Relaxed point defects in Ba2YCu3O6 (P4/mmm)

Each is one defect in a periodic cell, named by the atoms that it adds and removes. Nearby atoms may have rearranged, and its site needn't be the most stable one. Unless it was free, the lattice is the bulk crystal's, which may come from another functional.

One interstitial O atom (Ba8Cu12O25Y4), relaxed in r2SCAN with the lattice free:
49
Lattice="3.9009 -3.8413 0 3.9009 3.8413 0 0 0 23.247" pbc="T T T"
O 0.182 -0.002 0.007
O 3.723 -0.002 0.007
Cu 0.066 -0.002 1.844
Cu 3.839 -0.002 1.844
O 3.911 -0.002 3.597
O 7.796 -0.002 3.597
Ba 1.952 1.923 4.351
Ba 5.853 1.915 4.351
O 3.903 -1.922 6.42
Cu 0.002 -0.002 6.359
O 1.952 -0.002 6.426
Cu 3.902 -0.002 6.359
O 5.853 -0.002 6.425
O 3.903 1.919 6.42
Y 1.952 -1.922 7.958
Y 1.952 1.919 7.958
O 3.903 -1.922 9.265
O 1.952 -0.002 9.297
O 5.853 -0.002 9.294
O 3.903 1.919 9.265
Cu 0.001 -0.002 9.622
Cu 3.904 -0.002 9.622
O 3.906 -0.002 11.634
O 3.899 3.84 11.634
Ba 1.952 -1.92 11.663
Ba 1.952 1.917 11.663
Cu 0.001 -0.002 13.654
Cu 3.904 -0.002 13.654
O 1.952 -0.002 13.94
O 3.903 -1.922 13.992
O 5.853 -0.002 13.962
O 3.903 1.919 13.992
Y 1.952 -1.92 15.358
Y 1.952 1.917 15.358
O 3.903 -1.922 16.829
O 1.952 -0.002 16.778
O 5.853 -0.002 16.835
O 3.903 1.919 16.829
Cu 0.015 -0.002 16.971
Cu 3.89 -0.002 16.971
Ba 5.853 -1.857 19
Ba 5.853 1.854 19
O 0.253 -0.002 19.534
O 3.652 -0.002 19.534
Cu 0.059 -0.002 21.316
Cu 3.846 -0.002 21.316
O 5.853 -0.002 21.331
Ba 5.853 -1.837 23.113
Ba 5.853 1.833 23.113
